Relaxed structures from a DFT study of SF4 adsorbed on amorphous Al2O3 with 7.2 OH per nm²

They can include metastable forms and reference structures, such as a clean host or a free molecule. Learned potentials proposed many of the starting structures, and made any amorphous part.

A slab (Al36F4H14O61S), relaxed in r2SCAN+rVV10 with the first 52 atoms held:
116
Lattice="10.3634 0 0 -0.0736 10.699 0 0 0 33" pbc="T T F"
H 0.559 4.656 5
H 9.607 0.713 5.199
H 5.632 10.403 5.731
O 0.467 5.129 5.829
O 9.748 10.666 5.761
H 9.216 6.821 6.071
O 5.081 10.394 6.52
H 5.85 3.325 6.611
H 1.074 0.032 6.696
O 8.667 6.339 6.703
O 9.895 2.857 6.856
O 7.309 9.059 6.923
O 7.394 1.112 7.008
O 5.21 2.731 7.013
O 2.407 3.369 7.13
Al 9.449 4.684 7.081
Al 1.776 5.05 7.104
O 2.843 6.349 7.106
Al 8.641 10.293 7.097
O 1.708 0.529 7.281
Al 1.059 2.227 7.485
Al 5.694 1.061 7.626
O 7.882 4.029 7.639
O 9.609 8.793 7.656
Al 5.698 9.097 7.78
Al 8.473 2.212 7.85
Al 8.071 7.673 7.858
O 3.776 9.044 8.201
Al 3.864 3.176 8.336
O 0.419 4.942 8.326
O 9.387 0.712 8.424
Al 3.141 7.388 8.432
O 4.031 1.361 8.509
O 6.329 7.542 8.528
Al 2.936 10.63 8.5
O 5.972 10.427 8.972
Al 6.879 4.149 9.114
O 0.801 2.328 9.245
O 5.134 4.168 9.174
Al 10.305 8.272 9.16
O 1.593 7.613 9.329
O 9.011 7.104 9.36
O 7.605 2.534 9.503
O 2.728 4.054 9.619
Al 0.226 0.58 9.739
O 4.096 6.629 9.674
Al 0.954 4.024 9.782
O 1.936 10.629 9.955
O 7.274 5.504 10.122
Al 5.875 6.843 10.183
O 9.971 9.604 10.252
Al 4.009 4.947 10.604
Al 5.903 10.13 10.641
Al 8.882 5.93 10.713
O 10.037 4.538 10.947
Al 8.037 1.831 11.089
Al 2.008 7.272 11.079
O 9.751 1.312 11.226
O 6.383 8.452 11.18
O 2.468 5.643 11.549
O 4.394 10.54 11.486
O 6.888 0.584 11.58
O 5.241 5.968 11.609
O 0.299 7.46 11.687
Al 2.558 10.397 11.695
O 4.536 3.563 11.765
Al 10.093 9.146 11.9
O 2.779 8.528 12.057
O 7.708 3.134 12.219
O 2.305 1.437 12.32
O 8.616 5.971 12.518
O 0.896 10.219 12.542
Al 0.407 1.198 12.729
Al 3.498 2.597 12.826
Al 6.047 3.345 12.779
Al 9.556 4.372 12.826
Al 7.072 8.471 12.852
Al 5.329 0.246 13.021
O 8.815 8.682 12.984
Al 2.254 5.329 13.288
Al 5.162 6.104 13.312
O 0.229 2.908 13.368
Al 9.985 7.013 13.418
O 5.084 1.918 13.501
O 0.537 5.479 13.518
H 1.166 3.256 13.669
O 2.599 3.718 13.788
O 3.51 6.515 13.837
O 6.472 7.162 13.829
O 6.568 9.963 13.758
O 6.048 4.692 13.915
Al 2.927 8.297 13.909
O 3.81 10.047 13.886
O 9.434 0.866 13.979
O 1.083 8.012 14.206
O 8.644 4.171 14.443
Al 7.577 5.652 14.464
Al 7.99 10.655 14.592
H 3.768 10.228 14.836
Al 9.171 2.511 14.863
O 8.978 6.83 14.936
H 0.904 8.198 15.133
O 7.562 1.574 15.264
H 8.703 7.688 15.304
H 6.774 1.893 15.705
O 3.369 8.44 15.66
O 8.214 9.431 15.855
F 6.863 5.932 16.129
H 3.106 7.684 16.189
O 10.11 2.397 16.3
H 8.756 9.691 16.606
H 0.131 3.189 16.674
S 6.221 7.851 16.714
F 5.736 9.206 17.35
F 5.143 7.018 17.451
F 7.328 7.656 17.78

A slab (Al36F4H14O61S), relaxed in r2SCAN+rVV10 with the first 52 atoms held:
116
Lattice="10.3634 0 0 -0.0736 10.699 0 0 0 33" pbc="T T F"
H 0.559 4.656 5
H 9.607 0.713 5.199
H 5.632 10.403 5.731
O 0.467 5.129 5.829
O 9.748 10.666 5.761
H 9.216 6.821 6.071
O 5.081 10.394 6.52
H 5.85 3.325 6.611
H 1.074 0.032 6.696
O 8.667 6.339 6.703
O 9.895 2.857 6.856
O 7.309 9.059 6.923
O 7.394 1.112 7.008
O 5.21 2.731 7.013
O 2.407 3.369 7.13
Al 9.449 4.684 7.081
Al 1.776 5.05 7.104
O 2.843 6.349 7.106
Al 8.641 10.293 7.097
O 1.708 0.529 7.281
Al 1.059 2.227 7.485
Al 5.694 1.061 7.626
O 7.882 4.029 7.639
O 9.609 8.793 7.656
Al 5.698 9.097 7.78
Al 8.473 2.212 7.85
Al 8.071 7.673 7.858
O 3.776 9.044 8.201
Al 3.864 3.176 8.336
O 0.419 4.942 8.326
O 9.387 0.712 8.424
Al 3.141 7.388 8.432
O 4.031 1.361 8.509
O 6.329 7.542 8.528
Al 2.936 10.63 8.5
O 5.972 10.427 8.972
Al 6.879 4.149 9.114
O 0.801 2.328 9.245
O 5.134 4.168 9.174
Al 10.305 8.272 9.16
O 1.593 7.613 9.329
O 9.011 7.104 9.36
O 7.605 2.534 9.503
O 2.728 4.054 9.619
Al 0.226 0.58 9.739
O 4.096 6.629 9.674
Al 0.954 4.024 9.782
O 1.936 10.629 9.955
O 7.274 5.504 10.122
Al 5.875 6.843 10.183
O 9.971 9.604 10.252
Al 4.009 4.947 10.604
Al 5.888 10.123 10.638
Al 8.892 5.934 10.702
O 10.069 4.564 10.959
Al 8.02 1.814 11.097
Al 1.99 7.285 11.079
O 9.739 1.306 11.221
O 6.371 8.45 11.187
O 4.388 10.549 11.484
O 6.881 0.552 11.585
O 2.471 5.656 11.562
O 5.236 5.973 11.619
O 0.282 7.446 11.679
Al 2.555 10.411 11.683
O 4.479 3.608 11.819
Al 10.105 9.156 11.906
O 2.759 8.531 12.06
O 2.287 1.482 12.202
O 7.601 3.107 12.196
O 8.625 5.942 12.512
O 0.91 10.241 12.53
Al 0.42 1.228 12.748
Al 3.485 2.544 12.799
Al 5.998 3.347 12.805
Al 9.704 4.373 12.828
Al 7.069 8.517 12.862
Al 5.346 0.237 13.029
O 8.818 8.634 12.961
Al 2.255 5.41 13.29
Al 5.134 6.158 13.32
O 0.177 2.899 13.362
O 5.046 1.915 13.5
Al 9.955 7.069 13.463
O 0.557 5.539 13.563
O 2.574 3.729 13.806
O 6.494 7.156 13.795
O 6.595 9.983 13.786
H 1.63 3.349 13.864
O 6.031 4.73 13.932
O 3.493 6.56 13.88
Al 2.85 8.368 13.931
O 3.834 10.044 13.867
O 9.413 0.831 13.951
Al 7.642 5.652 14.094
O 0.987 8.069 14.181
O 8.637 4.181 14.364
Al 9.179 2.509 14.688
Al 8.012 10.645 14.669
H 3.752 10.238 14.816
F 1.858 1.156 14.858
O 8.851 6.772 14.944
H 0.832 8.439 15.059
O 7.589 1.602 15.263
H 8.555 7.616 15.347
O 3.053 8.618 15.675
O 8.39 9.415 15.835
H 6.913 1.893 15.875
O 10.078 2.566 16.233
H 3.013 7.879 16.28
S 1.721 1.628 16.592
H 10.196 3.457 16.576
H 8.896 9.644 16.616
F 0.815 0.354 16.709
F 3.072 0.809 16.853
F 1.528 1.857 18.213

A slab (Al36F4H14O61S), relaxed in r2SCAN+rVV10 with the first 52 atoms held:
116
Lattice="10.3634 0 0 -0.0736 10.699 0 0 0 33" pbc="T T F"
H 0.559 4.656 5
H 9.607 0.713 5.199
H 5.632 10.403 5.731
O 0.467 5.129 5.829
O 9.748 10.666 5.761
H 9.216 6.821 6.071
O 5.081 10.394 6.52
H 5.85 3.325 6.611
H 1.074 0.032 6.696
O 8.667 6.339 6.703
O 9.895 2.857 6.856
O 7.309 9.059 6.923
O 7.394 1.112 7.008
O 5.21 2.731 7.013
O 2.407 3.369 7.13
Al 9.449 4.684 7.081
Al 1.776 5.05 7.104
O 2.843 6.349 7.106
Al 8.641 10.293 7.097
O 1.708 0.529 7.281
Al 1.059 2.227 7.485
Al 5.694 1.061 7.626
O 7.882 4.029 7.639
O 9.609 8.793 7.656
Al 5.698 9.097 7.78
Al 8.473 2.212 7.85
Al 8.071 7.673 7.858
O 3.776 9.044 8.201
Al 3.864 3.176 8.336
O 0.419 4.942 8.326
O 9.387 0.712 8.424
Al 3.141 7.388 8.432
O 4.031 1.361 8.509
O 6.329 7.542 8.528
Al 2.936 10.63 8.5
O 5.972 10.427 8.972
Al 6.879 4.149 9.114
O 0.801 2.328 9.245
O 5.134 4.168 9.174
Al 10.305 8.272 9.16
O 1.593 7.613 9.329
O 9.011 7.104 9.36
O 7.605 2.534 9.503
O 2.728 4.054 9.619
Al 0.226 0.58 9.739
O 4.096 6.629 9.674
Al 0.954 4.024 9.782
O 1.936 10.629 9.955
O 7.274 5.504 10.122
Al 5.875 6.843 10.183
O 9.971 9.604 10.252
Al 4.009 4.947 10.604
Al 5.901 10.126 10.639
Al 8.891 5.941 10.697
O 10.048 4.551 10.952
Al 8.044 1.812 11.093
Al 1.981 7.266 11.083
O 9.769 1.317 11.244
O 6.376 8.446 11.183
O 4.395 10.528 11.482
O 6.904 0.555 11.574
O 2.466 5.644 11.568
O 5.231 5.973 11.622
O 0.255 7.423 11.665
Al 2.557 10.398 11.682
O 4.512 3.574 11.766
Al 10.09 9.133 11.898
O 2.741 8.522 12.057
O 2.303 1.455 12.224
O 7.646 3.116 12.2
O 8.597 5.936 12.508
O 0.897 10.206 12.534
Al 0.455 1.183 12.787
Al 3.474 2.586 12.804
Al 6.006 3.335 12.772
Al 9.648 4.371 12.796
Al 7.05 8.503 12.861
Al 5.311 0.233 13.034
O 8.802 8.633 12.967
Al 2.252 5.351 13.309
Al 5.105 6.143 13.325
O 0.252 2.918 13.36
O 5.058 1.915 13.489
O 0.53 5.51 13.536
Al 9.947 7.045 13.461
H 1.191 3.256 13.671
O 2.603 3.727 13.793
O 6.47 7.148 13.801
O 6.574 9.977 13.775
O 9.351 0.911 13.926
O 6.03 4.715 13.913
O 3.47 6.565 13.882
Al 2.829 8.349 13.93
O 3.815 10.033 13.865
Al 7.615 5.649 14.085
O 0.963 8.044 14.18
O 8.625 4.162 14.352
Al 7.994 10.639 14.637
F 1.582 0.958 14.759
Al 9.08 2.507 14.769
H 3.726 10.22 14.815
O 8.834 6.747 14.942
H 0.779 8.485 15.019
O 7.549 1.562 15.329
H 8.552 7.594 15.344
O 3.015 8.643 15.675
H 6.789 1.834 15.843
O 8.45 9.418 15.784
S 1.852 1.915 16.295
O 10.045 2.604 16.257
H 2.927 7.916 16.29
F 3.326 1.286 16.35
H 10.124 3.5 16.599
H 8.858 9.668 16.613
F 1.197 0.686 16.995
F 2.064 2.607 17.775

A slab (Al36F4H14O61S), relaxed in r2SCAN+rVV10 with the first 52 atoms held:
116
Lattice="10.3634 0 0 -0.0736 10.699 0 0 0 33" pbc="T T F"
H 0.559 4.656 5
H 9.607 0.713 5.199
H 5.632 10.403 5.731
O 0.467 5.129 5.829
O 9.748 10.666 5.761
H 9.216 6.821 6.071
O 5.081 10.394 6.52
H 5.85 3.325 6.611
H 1.074 0.032 6.696
O 8.667 6.339 6.703
O 9.895 2.857 6.856
O 7.309 9.059 6.923
O 7.394 1.112 7.008
O 5.21 2.731 7.013
O 2.407 3.369 7.13
Al 9.449 4.684 7.081
Al 1.776 5.05 7.104
O 2.843 6.349 7.106
Al 8.641 10.293 7.097
O 1.708 0.529 7.281
Al 1.059 2.227 7.485
Al 5.694 1.061 7.626
O 7.882 4.029 7.639
O 9.609 8.793 7.656
Al 5.698 9.097 7.78
Al 8.473 2.212 7.85
Al 8.071 7.673 7.858
O 3.776 9.044 8.201
Al 3.864 3.176 8.336
O 0.419 4.942 8.326
O 9.387 0.712 8.424
Al 3.141 7.388 8.432
O 4.031 1.361 8.509
O 6.329 7.542 8.528
Al 2.936 10.63 8.5
O 5.972 10.427 8.972
Al 6.879 4.149 9.114
O 0.801 2.328 9.245
O 5.134 4.168 9.174
Al 10.305 8.272 9.16
O 1.593 7.613 9.329
O 9.011 7.104 9.36
O 7.605 2.534 9.503
O 2.728 4.054 9.619
Al 0.226 0.58 9.739
O 4.096 6.629 9.674
Al 0.954 4.024 9.782
O 1.936 10.629 9.955
O 7.274 5.504 10.122
Al 5.875 6.843 10.183
O 9.971 9.604 10.252
Al 4.009 4.947 10.604
Al 5.893 10.122 10.647
Al 8.886 5.94 10.725
O 10.046 4.542 10.955
Al 8.03 1.815 11.081
Al 1.989 7.267 11.08
O 9.755 1.333 11.206
O 6.366 8.445 11.211
O 4.394 10.54 11.508
O 6.896 0.56 11.577
O 2.482 5.651 11.568
O 5.243 5.956 11.617
O 4.514 3.542 11.726
O 0.267 7.42 11.657
Al 2.556 10.397 11.685
Al 10.095 9.123 11.898
O 2.74 8.536 12.053
O 7.668 3.134 12.173
O 2.307 1.431 12.324
O 8.6 5.927 12.546
O 0.88 10.226 12.535
Al 0.402 1.206 12.704
Al 6.021 3.333 12.708
Al 3.502 2.588 12.821
Al 9.604 4.355 12.818
Al 7.069 8.481 12.894
O 8.815 8.63 12.96
Al 5.354 0.23 13.053
Al 2.262 5.351 13.309
Al 5.14 6.147 13.314
O 0.287 2.907 13.371
Al 9.958 7.014 13.436
O 5.097 1.921 13.478
O 0.54 5.479 13.526
H 1.217 3.254 13.665
O 2.656 3.743 13.802
O 6.489 7.131 13.849
O 6.632 9.99 13.803
O 9.371 0.927 13.892
O 5.987 4.669 13.894
O 3.502 6.565 13.87
Al 2.853 8.328 13.922
O 3.896 9.984 13.913
O 1.006 8.021 14.147
O 8.634 4.102 14.382
Al 7.627 5.637 14.372
Al 8.067 10.632 14.663
Al 9.204 2.49 14.874
H 3.903 10.033 14.887
O 8.95 6.79 14.951
H 0.899 8.206 15.089
H 8.685 7.627 15.384
O 7.664 1.508 15.529
O 2.991 8.587 15.692
O 8.534 9.428 15.823
F 6.982 5.464 16.109
S 5.788 3.899 16.219
F 4.671 4.972 16.241
O 10.121 2.409 16.326
H 3.211 7.845 16.254
F 4.71 2.734 16.388
H 7.631 1.457 16.489
H 9.18 9.664 16.491
H 0.383 3.092 16.562
F 6.086 3.939 17.756

A slab (Al36F4H14O61S), relaxed in r2SCAN+rVV10 with the first 52 atoms held:
116
Lattice="10.3634 0 0 -0.0736 10.699 0 0 0 33" pbc="T T F"
H 0.559 4.656 5
H 9.607 0.713 5.199
H 5.632 10.403 5.731
O 0.467 5.129 5.829
O 9.748 10.666 5.761
H 9.216 6.821 6.071
O 5.081 10.394 6.52
H 5.85 3.325 6.611
H 1.074 0.032 6.696
O 8.667 6.339 6.703
O 9.895 2.857 6.856
O 7.309 9.059 6.923
O 7.394 1.112 7.008
O 5.21 2.731 7.013
O 2.407 3.369 7.13
Al 9.449 4.684 7.081
Al 1.776 5.05 7.104
O 2.843 6.349 7.106
Al 8.641 10.293 7.097
O 1.708 0.529 7.281
Al 1.059 2.227 7.485
Al 5.694 1.061 7.626
O 7.882 4.029 7.639
O 9.609 8.793 7.656
Al 5.698 9.097 7.78
Al 8.473 2.212 7.85
Al 8.071 7.673 7.858
O 3.776 9.044 8.201
Al 3.864 3.176 8.336
O 0.419 4.942 8.326
O 9.387 0.712 8.424
Al 3.141 7.388 8.432
O 4.031 1.361 8.509
O 6.329 7.542 8.528
Al 2.936 10.63 8.5
O 5.972 10.427 8.972
Al 6.879 4.149 9.114
O 0.801 2.328 9.245
O 5.134 4.168 9.174
Al 10.305 8.272 9.16
O 1.593 7.613 9.329
O 9.011 7.104 9.36
O 7.605 2.534 9.503
O 2.728 4.054 9.619
Al 0.226 0.58 9.739
O 4.096 6.629 9.674
Al 0.954 4.024 9.782
O 1.936 10.629 9.955
O 7.274 5.504 10.122
Al 5.875 6.843 10.183
O 9.971 9.604 10.252
Al 4.009 4.947 10.604
Al 5.89 10.124 10.641
Al 8.892 5.937 10.699
O 10.05 4.543 10.954
Al 8.025 1.812 11.088
Al 1.988 7.266 11.08
O 9.755 1.328 11.228
O 6.367 8.447 11.187
O 4.388 10.541 11.49
O 6.9 0.549 11.573
O 2.469 5.641 11.568
O 5.231 5.969 11.619
O 0.265 7.418 11.662
Al 2.553 10.402 11.689
O 4.509 3.565 11.761
Al 10.098 9.124 11.899
O 2.734 8.532 12.054
O 7.641 3.117 12.189
O 2.287 1.458 12.271
O 8.605 5.929 12.509
O 0.886 10.22 12.541
Al 0.412 1.192 12.744
Al 3.489 2.576 12.813
Al 6.008 3.335 12.774
Al 9.649 4.366 12.802
Al 7.058 8.504 12.865
Al 5.325 0.227 13.044
O 8.808 8.62 12.952
Al 2.261 5.372 13.31
Al 5.12 6.143 13.324
O 0.273 2.912 13.371
O 5.065 1.91 13.485
O 0.54 5.498 13.529
Al 9.952 7.036 13.461
H 1.16 3.235 13.73
O 2.69 3.766 13.834
O 6.481 7.146 13.8
O 6.596 9.98 13.78
O 9.369 0.92 13.932
O 6.038 4.715 13.907
O 3.485 6.574 13.87
Al 2.839 8.345 13.931
O 3.845 10.011 13.879
Al 7.625 5.642 14.097
O 0.974 8.035 14.169
O 8.632 4.147 14.342
Al 8.009 10.644 14.655
Al 9.076 2.509 14.819
H 3.782 10.163 14.839
O 8.845 6.745 14.935
O 1.898 1.129 15.145
H 0.841 8.358 15.07
O 7.545 1.565 15.331
H 3.222 3.578 15.261
H 8.568 7.589 15.349
O 2.998 8.617 15.676
O 8.467 9.418 15.787
H 6.811 1.823 15.89
F 3.578 3.381 16.143
F 10 2.535 16.218
H 3.011 7.887 16.293
H 9.006 9.654 16.544
S 1.881 1.299 16.572
F 0.959 0.081 17.098
F 3.237 0.599 17.059
